Relaxed structures from a DFT study of the gas-phase ligand exchange GeH4 + Al(CH3)3 → GeH3CH3 + AlH(CH3)2

They can include metastable forms and fragments. Learned potentials proposed many of the starting structures.

A free molecule (1 C, 1 Ge and 6 H atoms, singlet), relaxed in ωB97X-D3(BJ):
8
pbc="F F F"
C -0.885 0.487 0.211
H -0.921 1.458 -0.304
H -0.978 0.663 1.293
H -1.743 -0.116 -0.119
Ge 0.787 -0.433 -0.188
H 0.837 -1.791 0.534
H 0.915 -0.679 -1.702
H 1.988 0.412 0.274
